Relaxed crystal structures

Pb6(Te2O6)(TeO3)2Br4 (C2/m), relaxed in r2SCAN+rVV10:
{"group": "C2/m", "cell": {"a": 16.834, "b": 5.67, "c": 10.961, "beta": 103.94}, "sites": [["Pb", "4i", 0.0244, 0, 0.2005], ["Pb", "4i", 0.2568, 0, 0.2064], ["Pb", "4i", 0.3359, 0, 0.6078], ["Te", "4i", 0.1302, 0, 0.5852], ["Te", "4i", 0.3986, 0, 0.9502], ["Br", "4i", 0.1815, 0, 0.9001], ["Br", "4i", 0.4601, 0, 0.3098], ["O", "4g", 0, 0.286, 0], ["O", "4i", 0.1151, 0, 0.4108], ["O", "8j", 0.1318, 0.2681, 0.1833], ["O", "8j", 0.211, 0.2381, 0.6129]]}

Tl2TeO3 (P21/c), relaxed in r2SCAN+rVV10:
{"group": "P2_1/c", "cell": {"a": 6.069, "b": 10.822, "c": 7.34, "beta": 91.51}, "sites": [["Tl", "4e", 0.2317, 0.4132, 0.1262], ["Tl", "4e", 0.2232, 0.7507, 0.1381], ["Te", "4e", 0.3291, 0.0822, 0.1503], ["O", "4e", 0.6261, 0.0885, 0.0823], ["O", "4e", 0.3505, 0.9497, 0.3152], ["O", "4e", 0.3702, 0.2085, 0.3288]]}

RbTlTeO3 (P21/c), relaxed in r2SCAN+rVV10:
{"group": "P2_1/c", "cell": {"a": 5.836, "b": 11.156, "c": 7.637, "beta": 91.26}, "sites": [["Rb", "4e", 0.2266, 0.422, 0.1297], ["Tl", "4e", 0.2354, 0.7621, 0.1233], ["Te", "4e", 0.3152, 0.0902, 0.1424], ["O", "4e", 0.6303, 0.0828, 0.0948], ["O", "4e", 0.2811, 0.9583, 0.2926], ["O", "4e", 0.3518, 0.2098, 0.3159]]}

CsTl3(TeO3)2 (P21), relaxed in r2SCAN+rVV10:
{"group": "P2_1", "cell": {"a": 6.173, "b": 11.022, "c": 7.651, "beta": 91.52}, "sites": [["Cs", "2a", 0.2072, 0.42, 0.8649], ["Tl", "2a", 0.7624, 0.5918, 0.6071], ["Tl", "2a", 0.2292, 0.7586, 0.8798], ["Tl", "2a", 0.7543, 0.2421, 0.6131], ["Te", "2a", 0.3224, 0.0893, 0.9182], ["Te", "2a", 0.655, 0.9186, 0.6231], ["O", "2a", 0.6126, 0.0902, 0.8484], ["O", "2a", 0.3608, 0.9154, 0.6787], ["O", "2a", 0.3053, 0.9506, 0.0579], ["O", "2a", 0.6388, 0.0466, 0.4608], ["O", "2a", 0.3762, 0.2014, 0.1028], ["O", "2a", 0.6297, 0.789, 0.46]]}

CsTl7(TeO3)4 (P1), relaxed in r2SCAN+rVV10:
{"group": "P1", "cell": {"a": 6.124, "b": 10.916, "c": 7.522, "alpha": 90.23, "beta": 91.46, "gamma": 89.47}, "sites": [["Cs", "1a", 0.2, 0.418, 0.868], ["Tl", "1a", 0.7535, 0.9198, 0.1595], ["Tl", "1a", 0.7538, 0.5913, 0.6032], ["Tl", "1a", 0.2178, 0.0899, 0.3923], ["Tl", "1a", 0.2123, 0.7591, 0.8906], ["Tl", "1a", 0.7662, 0.2523, 0.1191], ["Tl", "1a", 0.7465, 0.2463, 0.6089], ["Tl", "1a", 0.223, 0.7478, 0.3863], ["Te", "1a", 0.3195, 0.0814, 0.923], ["Te", "1a", 0.6724, 0.593, 0.0816], ["Te", "1a", 0.6505, 0.919, 0.62], ["Te", "1a", 0.3316, 0.4202, 0.3752], ["O", "1a", 0.6055, 0.0922, 0.8394], ["O", "1a", 0.3786, 0.5938, 0.1511], ["O", "1a", 0.3541, 0.9157, 0.6785], ["O", "1a", 0.629, 0.4145, 0.3207], ["O", "1a", 0.3483, 0.944, 0.0713], ["O", "1a", 0.6918, 0.4526, 0.939], ["O", "1a", 0.6329, 0.0467, 0.4516], ["O", "1a", 0.3484, 0.5485, 0.5419], ["O", "1a", 0.3691, 0.2, 0.1043], ["O", "1a", 0.6151, 0.7054, 0.8944], ["O", "1a", 0.6195, 0.7933, 0.4438], ["O", "1a", 0.3558, 0.2884, 0.5394]]}

CsTl7(TeO3)4 (Pc), relaxed in r2SCAN+rVV10:
{"group": "Pn", "cell": {"a": 11.043, "b": 5.282, "c": 16.726, "beta": 89.76}, "sites": [["Cs", "2a", 0.13, 0.7397, 0.994], ["Tl", "2a", 0.3581, 0.7404, 0.5063], ["Tl", "2a", 0.1377, 0.2617, 0.508], ["Tl", "2a", 0.3734, 0.2591, 0.0002], ["Tl", "2a", 0.8814, 0.7569, 0.1768], ["Tl", "2a", 0.6156, 0.7533, 0.329], ["Tl", "2a", 0.8819, 0.2575, 0.339], ["Tl", "2a", 0.6219, 0.2583, 0.1741], ["Te", "2a", 0.1105, 0.2734, 0.1727], ["Te", "2a", 0.3759, 0.2643, 0.3351], ["Te", "2a", 0.113, 0.7451, 0.3422], ["Te", "2a", 0.3851, 0.7447, 0.1664], ["O", "2a", 0.0937, 0.2307, 0.0629], ["O", "2a", 0.3705, 0.1769, 0.4435], ["O", "2a", 0.0991, 0.82, 0.4524], ["O", "2a", 0.393, 0.8223, 0.0573], ["O", "2a", 0.9456, 0.2269, 0.1998], ["O", "2a", 0.543, 0.2084, 0.3172], ["O", "2a", 0.9478, 0.789, 0.3184], ["O", "2a", 0.5503, 0.7956, 0.1902], ["O", "2a", 0.1091, 0.6297, 0.1772], ["O", "2a", 0.3899, 0.6184, 0.3481], ["O", "2a", 0.1085, 0.389, 0.3519], ["O", "2a", 0.3952, 0.3894, 0.1577]]}

CsTl7(TeO3)4 (P1), relaxed in r2SCAN+rVV10:
{"group": "P1", "cell": {"a": 11.142, "b": 5.244, "c": 10.558, "alpha": 74.59, "beta": 57.57, "gamma": 88.91}, "sites": [["Cs", "1a", 0.136, 0.746, 0.988], ["Tl", "1a", 0.8449, 0.2483, 0.0327], ["Tl", "1a", 0.6197, 0.7197, 0.0376], ["Tl", "1a", 0.3691, 0.2611, 0.0067], ["Tl", "1a", 0.7021, 0.5589, 0.37], ["Tl", "1a", 0.285, 0.4324, 0.662], ["Tl", "1a", 0.5438, 0.8975, 0.683], ["Tl", "1a", 0.4402, 0.0867, 0.3632], ["Te", "1a", 0.9443, 0.0943, 0.3428], ["Te", "1a", 0.029, 0.895, 0.6907], ["Te", "1a", 0.7601, 0.3991, 0.7124], ["Te", "1a", 0.2153, 0.5749, 0.3349], ["O", "1a", 0.0264, 0.1591, 0.1284], ["O", "1a", 0.9156, 0.8887, 0.9011], ["O", "1a", 0.6322, 0.2129, 0.9271], ["O", "1a", 0.3282, 0.7713, 0.122], ["O", "1a", 0.752, -0.0043, 0.4112], ["O", "1a", 0.2128, 0.9966, 0.6457], ["O", "1a", 0.6319, 0.3759, 0.6508], ["O", "1a", 0.3468, 0.622, 0.3902], ["O", "1a", 0.9343, 0.4499, 0.3473], ["O", "1a", 0.0356, 0.5244, 0.73], ["O", "1a", 0.7401, 0.747, 0.7319], ["O", "1a", 0.2515, 0.2351, 0.307]]}
